Relaxed crystal structures

Mn2AlPN4 (I-4), relaxed in r2SCAN:
{"group": "I-4", "cell": {"a": 4.527, "c": 8.35}, "sites": [["Mn", "2a", 0, 0, 0], ["Mn", "2c", 0, 0.5, 0.25], ["Al", "2b", 0, 0, 0.5], ["P", "2d", 0, 0.5, 0.75], ["N", "8g", 0.31, 0.2276, 0.1342]]}

Mn2BPN4 (I-4), relaxed in r2SCAN:
{"group": "I-4", "cell": {"a": 4.451, "c": 7.463}, "sites": [["Mn", "2a", 0, 0, 0], ["Mn", "2c", 0, 0.5, 0.25], ["B", "2b", 0, 0, 0.5], ["P", "2d", 0, 0.5, 0.75], ["N", "8g", 0.3368, 0.2568, 0.1222]]}

MnO (I-4m2), relaxed in r2SCAN:
{"group": "I-4m2", "cell": {"a": 3.382, "c": 4.467}, "sites": [["Mn", "2a", 0, 0, 0], ["O", "2c", 0, 0.5, 0.25]]}

MnGeN2 (I-42d), relaxed in r2SCAN:
{"group": "I-42d", "cell": {"a": 4.663, "c": 8.66}, "sites": [["Mn", "4a", 0, 0, 0], ["Ge", "4b", 0, 0, 0.5], ["N", "8d", 0.2899, 0.25, 0.125]]}

MnCN2 (R-3m), relaxed in r2SCAN:
{"group": "R-3m", "cell": {"a": 3.325, "c": 14.271}, "sites": [["Mn", "3a", 0, 0, 0], ["C", "3b", 0, 0, 0.5], ["N", "6c", 0, 0, 0.5861]]}

MnSiN2 (Pmc21), relaxed in r2SCAN:
{"group": "Pmc2_1", "cell": {"a": 2.948, "b": 5.698, "c": 5.034}, "sites": [["Mn", "2a", 0, 0.3486, 0.015], ["Si", "2b", 0.5, 0.8532, 0.0244], ["N", "2a", 0, 0.2939, 0.4295], ["N", "2b", 0.5, 0.8736, 0.3707]]}

MnSiN2 (Pca21), relaxed in r2SCAN:
{"group": "Pca2_1", "cell": {"a": 5.219, "b": 6.435, "c": 10.126}, "sites": [["Mn", "4a", 0.2655, 0.3736, 0.995], ["Mn", "4a", 0.8843, 0.8765, 0.2424], ["Si", "4a", 0.2633, 0.8754, 0.9939], ["Si", "4a", 0.8797, 0.3745, 0.2449], ["N", "4a", 0.2529, 0.8424, 0.165], ["N", "4a", 0.2007, 0.4069, 0.1999], ["N", "4a", 0.8619, 0.3426, 0.4159], ["N", "4a", 0.9177, 0.9084, 0.4474]]}

MnSiN2 (P41212), relaxed in r2SCAN:
{"group": "P4_12_12", "cell": {"a": 5.204, "c": 6.503}, "sites": [["Mn", "4a", 0.8068, 0.8068, 0], ["Si", "4a", 0.1846, 0.1846, 0], ["N", "8b", 0.3522, 0.2837, 0.7849]]}
